Relaxed structures: R-3m RbNdSe2(0001) on Cmcm Al2TiO5(011)

6 cells of RbNdSe2(0001) on 2 of Al2TiO5(011), with [1-100] along [100]; the film is strained by +2.9% and −4.6% in the plane and +1.1% along its normal. The learned potential PET-MAD placed the film on the substrate, for up to three pairs of terminations. DFT then relaxed up to 6 Å on each side of the interface, with the rest of the substrate held and the rest of the film rigid, and the same atoms of each slab alone.

The interface (48 Al, 18 Nd, 120 O, 18 Rb, 36 Se and 24 Ti atoms), relaxed in r2SCAN+rVV10:
264
Lattice="7.1802 0 0 0 13.4145 0 0 0 60.48" pbc="T T F"
O 1.794 4.045 7.341
O 5.385 4.045 7.341
O 3.587 6.418 7.683
O 7.177 6.418 7.683
Ti 3.589 4.654 7.841
Ti 7.179 4.654 7.841
Al 1.795 2.239 8.07
Al 5.385 2.239 8.07
O 0 2.455 8.088
O 3.59 2.455 8.088
O 1.794 0.435 8.256
O 5.384 0.435 8.256
Al 3.589 7.832 8.757
Al 7.179 7.832 8.757
O 3.589 9.707 8.808
O 7.179 9.707 8.808
O 1.793 8.042 9.036
O 5.383 8.042 9.036
Al 1.794 9.977 9.356
Al 5.384 9.977 9.356
O 3.589 4.511 9.625
O 7.179 4.511 9.625
O 1.795 2.381 9.925
O 5.385 2.381 9.925
Ti 1.794 0.113 9.969
Ti 5.384 0.113 9.969
O 1.794 11.673 10.031
O 5.384 11.673 10.031
Al -0.001 2.61 10.162
Al 3.59 2.61 10.162
O 0 0.663 10.602
O 3.59 0.663 10.602
O 0 7.181 10.614
O 3.59 7.181 10.614
O 1.794 9.512 11.15
O 5.384 9.512 11.15
Ti 1.796 7.689 11.153
Ti 5.386 7.689 11.153
Al 0 5.22 11.287
Al 3.59 5.22 11.287
O 1.795 5.596 11.506
O 5.385 5.596 11.506
O 0 3.41 11.78
O 3.59 3.41 11.78
Al 1.795 11.203 11.918
Al 5.385 11.203 11.918
O 0 11.371 12.329
O 3.59 11.371 12.329
O 1.794 13.104 12.256
O 5.384 13.104 12.256
Al 3.589 13.339 12.659
Al 7.179 13.339 12.659
O 1.795 7.673 12.947
O 5.385 7.673 12.947
O 0 5.478 13.219
O 3.59 5.478 13.219
O 0 1.543 13.544
O 3.59 1.543 13.544
Al 1.795 5.852 13.464
Al 5.385 5.852 13.464
Ti 0 3.376 13.594
Ti 3.59 3.376 13.594
O 1.795 10.405 13.926
O 5.385 10.405 13.926
O 1.795 3.897 14.133
O 5.385 3.897 14.133
Ti 0 10.926 14.465
Ti 3.59 10.926 14.465
O 0 12.759 14.515
O 3.59 12.759 14.515
Al 1.795 8.45 14.595
Al 5.385 8.45 14.595
O 0 8.825 14.84
O 3.59 8.825 14.84
O 1.795 6.629 15.112
O 5.385 6.629 15.112
Al 0 0.966 15.347
Al 3.59 0.966 15.347
O 1.795 1.199 15.729
O 5.385 1.199 15.729
O 0 2.931 15.682
O 3.59 2.931 15.682
Al 1.795 3.164 16.064
Al 5.385 3.164 16.064
O 0 10.915 16.299
O 3.59 10.915 16.299
O 1.795 8.72 16.57
O 5.385 8.72 16.57
Al 0 9.095 16.816
Al 3.59 9.095 16.816
O 1.795 4.785 16.896
O 5.385 4.785 16.896
Ti 1.795 6.619 16.946
Ti 5.385 6.619 16.946
O 0 0.233 17.278
O 3.59 0.233 17.278
O 0 7.14 17.485
O 3.59 7.14 17.485
Ti 1.795 0.754 17.817
Ti 5.385 0.754 17.817
O 1.795 2.587 17.867
O 5.385 2.587 17.867
Al 0 11.693 17.947
Al 3.59 11.693 17.947
O 1.795 12.067 18.192
O 5.385 12.067 18.192
O 0 9.872 18.464
O 3.59 9.872 18.464
Al 1.795 4.209 18.698
Al 5.385 4.209 18.698
O 1.795 6.174 19.034
O 5.385 6.174 19.034
O 0 4.442 19.081
O 3.59 4.442 19.081
Al 0 6.407 19.416
Al 3.59 6.407 19.416
O 1.795 0.744 19.651
O 5.385 0.744 19.651
O 0 11.963 19.922
O 3.59 11.963 19.922
O 0 8.028 20.247
O 3.59 8.028 20.247
Al 1.795 12.337 20.168
Al 5.385 12.337 20.168
Ti 0 9.861 20.297
Ti 3.59 9.861 20.297
O 1.795 3.476 20.63
O 5.385 3.476 20.63
O 1.795 10.383 20.836
O 5.385 10.383 20.836
Ti 0 3.997 21.169
Ti 3.59 3.997 21.169
O 0 5.83 21.219
O 3.59 5.83 21.219
Al 1.795 1.521 21.299
Al 5.385 1.521 21.299
O 0 1.895 21.544
O 3.59 1.895 21.544
O 1.796 13.107 21.806
O 5.385 13.107 21.807
Al 3.591 7.449 22.096
Al 0 7.452 22.087
O 0.001 9.402 22.445
O 3.591 9.395 22.447
O 1.792 7.668 22.531
O 5.389 7.668 22.53
Al 1.796 9.579 22.866
Al 5.385 9.578 22.866
O 0 3.969 23.008
O 3.592 3.966 22.998
O 1.795 1.78 23.263
O 5.386 1.78 23.262
Al 0 2.16 23.484
Al 3.591 2.155 23.474
O 1.803 11.257 23.625
O 5.38 11.257 23.624
Ti 1.798 13.107 23.61
Ti 5.386 13.105 23.61
O 0 0.194 24.166
O 3.594 0.197 24.167
O 0.001 6.692 24.23
O 3.591 6.697 24.2
Al 0 4.749 24.634
Al 3.593 4.762 24.602
Ti 1.796 7.253 24.832
Ti 5.386 7.252 24.834
O 1.798 9.102 24.764
O 5.385 9.102 24.764
O 1.806 4.982 24.882
O 5.376 4.982 24.888
O 3.593 2.853 25.149
O 0.001 2.842 25.167
Al 1.794 10.81 25.412
Al 5.392 10.809 25.412
O 1.8 12.744 25.735
O 5.386 12.728 25.747
O 0.006 11.071 25.965
O 3.59 11.061 25.992
Al 3.59 12.947 26.006
Al 0.007 12.953 25.996
O 1.822 6.939 26.559
O 5.363 6.941 26.558
O 0.002 4.904 26.687
Al 1.793 5.123 26.72
Al 5.39 5.127 26.733
O 3.592 4.901 26.765
Ti 3.595 2.684 26.92
Ti 0.005 2.699 26.955
O 3.629 0.919 27.122
O 7.157 0.927 27.114
O 1.804 3.305 27.417
O 5.383 3.306 27.438
Rb 5.545 0.035 29.485
Rb 3.401 8.864 29.469
Rb 3.434 4.421 29.858
Se 0.881 4.439 31.747
Se 0.933 8.899 31.709
Se 4.544 11.151 31.702
Se 0.891 13.393 31.727
Se 4.55 2.174 31.796
Se 4.54 6.695 31.756
Nd 2.041 2.178 33.322
Nd 2.051 6.694 33.346
Nd 5.683 8.929 33.335
Nd 2.059 11.152 33.266
Nd 5.674 4.442 33.41
Nd 5.676 13.359 33.439
Se 6.813 2.202 35.025
Se 3.2 4.436 34.988
Se 6.805 6.69 35.004
Se 3.225 8.928 34.968
Se 6.834 11.128 35.001
Se 3.197 13.367 34.987
Rb 4.329 2.202 37.34
Rb 0.738 4.438 37.34
Rb 4.329 6.674 37.34
Rb 0.738 8.909 37.34
Rb 4.329 11.145 37.34
Rb 0.738 13.381 37.34
Se 1.966 2.203 39.709
Se 5.556 4.439 39.709
Se 1.966 6.675 39.709
Se 5.556 8.91 39.709
Se 1.966 11.146 39.709
Se 5.556 13.382 39.709
Nd 6.722 2.203 41.345
Nd 3.132 4.438 41.345
Nd 6.722 6.674 41.345
Nd 3.132 8.91 41.345
Nd 6.722 11.146 41.345
Nd 3.132 13.381 41.345
Se 4.299 2.202 42.98
Se 0.709 4.438 42.98
Se 4.299 6.673 42.98
Se 0.709 8.909 42.98
Se 4.299 11.145 42.98
Se 0.709 13.38 42.98
Rb 1.935 2.202 45.348
Rb 5.525 4.438 45.348
Rb 1.935 6.674 45.348
Rb 5.525 8.909 45.348
Rb 1.935 11.145 45.348
Rb 5.525 13.381 45.348
Se 6.753 2.203 47.716
Se 3.163 4.439 47.716
Se 6.753 6.675 47.716
Se 3.163 8.91 47.716
Se 6.753 11.146 47.716
Se 3.163 13.382 47.716
Nd 4.318 2.202 49.395
Nd 0.696 4.437 49.389
Nd 4.318 6.674 49.395
Nd 0.696 8.908 49.389
Nd 4.318 11.145 49.395
Nd 0.696 13.38 49.389
Se 5.461 4.439 51.05
Se 5.461 8.91 51.05
Se 5.461 13.382 51.05
Se 1.849 2.202 51.068
Se 1.849 6.674 51.068
Se 1.849 11.145 51.068
Rb 2.993 4.434 53.121
Rb 2.993 8.905 53.121
Rb 2.993 13.377 53.121

The strained slab of R-3m RbNdSe2(0001) alone (18 Nd, 18 Rb and 36 Se atoms), relaxed in r2SCAN+rVV10:
72
Lattice="7.1802 0 0 0 13.4145 0 0 0 38.4" pbc="T T F"
Rb 5.733 13.389 7.5
Rb 3.387 4.369 7.597
Rb 3.387 8.993 7.597
Se 4.555 2.169 9.624
Se 0.91 4.436 9.602
Se 4.53 6.68 9.58
Se 0.91 8.924 9.602
Se 4.556 11.191 9.623
Se 0.927 13.387 9.639
Nd 2.064 2.201 11.203
Nd 5.683 4.444 11.239
Nd 2.057 6.68 11.213
Nd 5.683 8.916 11.239
Nd 2.064 11.158 11.202
Nd 5.69 13.387 11.36
Se 3.226 4.444 12.846
Se 3.226 8.915 12.846
Se 6.825 2.23 12.889
Se 6.806 6.68 12.857
Se 6.826 11.129 12.889
Se 3.207 13.387 12.88
Rb 4.334 2.207 15.228
Rb 0.744 4.443 15.228
Rb 4.334 6.679 15.228
Rb 0.744 8.915 15.228
Rb 4.334 11.15 15.228
Rb 0.744 13.386 15.228
Se 1.971 2.208 17.596
Se 5.561 4.444 17.596
Se 1.971 6.68 17.596
Se 5.561 8.915 17.596
Se 1.971 11.151 17.596
Se 5.561 13.387 17.596
Nd 6.727 2.208 19.233
Nd 3.137 4.443 19.233
Nd 6.727 6.679 19.233
Nd 3.137 8.915 19.233
Nd 6.727 11.151 19.233
Nd 3.137 13.386 19.233
Se 4.304 2.207 20.868
Se 0.714 4.443 20.868
Se 4.304 6.678 20.868
Se 0.714 8.914 20.868
Se 4.304 11.15 20.868
Se 0.714 13.386 20.868
Rb 1.941 2.207 23.235
Rb 5.531 4.443 23.235
Rb 1.941 6.679 23.235
Rb 5.531 8.915 23.235
Rb 1.941 11.15 23.235
Rb 5.531 13.386 23.235
Se 6.758 2.208 25.604
Se 3.168 4.444 25.604
Se 6.758 6.68 25.604
Se 3.168 8.915 25.604
Se 6.758 11.151 25.604
Se 3.168 13.387 25.604
Nd 4.323 2.207 27.282
Nd 0.701 4.442 27.276
Nd 4.323 6.679 27.282
Nd 0.701 8.913 27.276
Nd 4.323 11.15 27.282
Nd 0.701 13.385 27.276
Se 5.467 4.444 28.937
Se 5.467 8.915 28.937
Se 5.467 13.387 28.937
Se 1.854 2.207 28.956
Se 1.854 6.679 28.956
Se 1.854 11.15 28.956
Rb 2.998 4.439 31.009
Rb 2.998 8.91 31.009
Rb 2.998 13.382 31.009
